Relaxed crystal structures

TiBr3 (P-1), relaxed in r2SCAN+U+rVV10:
{"group": "P-1", "cell": {"a": 6.449, "b": 6.59, "c": 7.203, "alpha": 90.98, "beta": 116.03, "gamma": 119.29}, "sites": [["Ti", "2i", 0.1632, 0.3258, 0.0007], ["Br", "2i", 0.014, 0.4308, 0.2409], ["Br", "2i", 0.3105, 0.0794, 0.2406], ["Br", "2i", 0.3351, 0.2698, 0.7589]]}

TiBr3 (P63/mcm), relaxed in r2SCAN+U+rVV10:
{"group": "P6_3/mcm", "cell": {"a": 6.584, "c": 6.174}, "sites": [["Ti", "2b", 0, 0, 0], ["Br", "6g", 0.315, 0, 0.25]]}

TiBr2F (Immm), relaxed in r2SCAN+U+rVV10:
{"group": "Immm", "cell": {"a": 3.702, "b": 3.902, "c": 12.843}, "sites": [["Ti", "2a", 0, 0, 0], ["F", "2d", 0, 0.5, 0], ["Br", "4j", 0.5, 0, 0.1413]]}

Ti2SeBr4 (Imm2), relaxed in r2SCAN+U+rVV10:
{"group": "Imm2", "cell": {"a": 3.755, "b": 18.889, "c": 5.176}, "sites": [["Ti", "4d", 0, 0.4034, 0], ["Se", "2a", 0, 0, 0.4815], ["Br", "4d", 0, 0.1914, 0.4881], ["Br", "4d", 0, 0.3992, 0.4897]]}

CuTiBr4 (P21), relaxed in r2SCAN+U+rVV10:
{"group": "P2_1", "cell": {"a": 7.546, "b": 6.522, "c": 7.205, "beta": 120.78}, "sites": [["Ti", "2a", 0.0047, 0, 0.765], ["Cu", "2a", 0.546, 0.8407, 0.34], ["Br", "2a", 0.1302, 0.33, 1.0042], ["Br", "2a", 0.8772, 0.669, 0.5033], ["Br", "2a", 0.3545, 0.843, 0.9601], ["Br", "2a", 0.3494, 0.6699, 0.481]]}

Ti2SeBr4 (C2/m), relaxed in r2SCAN+U+rVV10:
{"group": "C2/m", "cell": {"a": 12.36, "b": 3.827, "c": 9.352, "beta": 121.36}, "sites": [["Se", "2a", 0, 0, 0], ["Ti", "4i", 0.5762, 0, 0.8832], ["Br", "4i", 0.198, 0, 0.8145], ["Br", "4i", 0.4027, 0, 0.6039]]}

TiIBr2 (C2/m), relaxed in r2SCAN+U+rVV10:
{"group": "C2/m", "cell": {"a": 6.6, "b": 11.973, "c": 6.681, "beta": 106.75}, "sites": [["Ti", "4g", 0, 0.1729, 0], ["I", "4i", 0.2288, 0, 0.2539], ["Br", "8j", 0.2432, 0.3187, 0.2334]]}

TiBr3 (Cmcm), relaxed in r2SCAN+U+rVV10:
{"group": "Cmcm", "cell": {"a": 3.747, "b": 12.711, "c": 9.595}, "sites": [["Ti", "4a", 0, 0, 0], ["Br", "4c", 0, 0.0818, 0.25], ["Br", "8f", 0, 0.6314, 0.9344]]}

TiIBr2 (Cmcm), relaxed in r2SCAN+U+rVV10:
{"group": "Cmcm", "cell": {"a": 3.807, "b": 12.831, "c": 10.131}, "sites": [["Ti", "4a", 0, 0, 0], ["I", "4c", 0, 0.0983, 0.25], ["Br", "8f", 0, 0.6267, 0.9299]]}

TiIBr2 (Cmcm), relaxed in r2SCAN+D4:
{"group": "Cmcm", "cell": {"a": 3.772, "b": 12.993, "c": 10.133}, "sites": [["Ti", "4a", 0, 0, 0], ["I", "4c", 0, 0.0956, 0.25], ["Br", "8f", 0, 0.6252, 0.9302]]}

TiBr2Cl (Cmcm), relaxed in r2SCAN+U+rVV10:
{"group": "Cmcm", "cell": {"a": 3.73, "b": 12.946, "c": 9.231}, "sites": [["Ti", "4a", 0, 0, 0], ["Cl", "4c", 0, 0.0641, 0.25], ["Br", "8f", 0, 0.632, 0.9419]]}
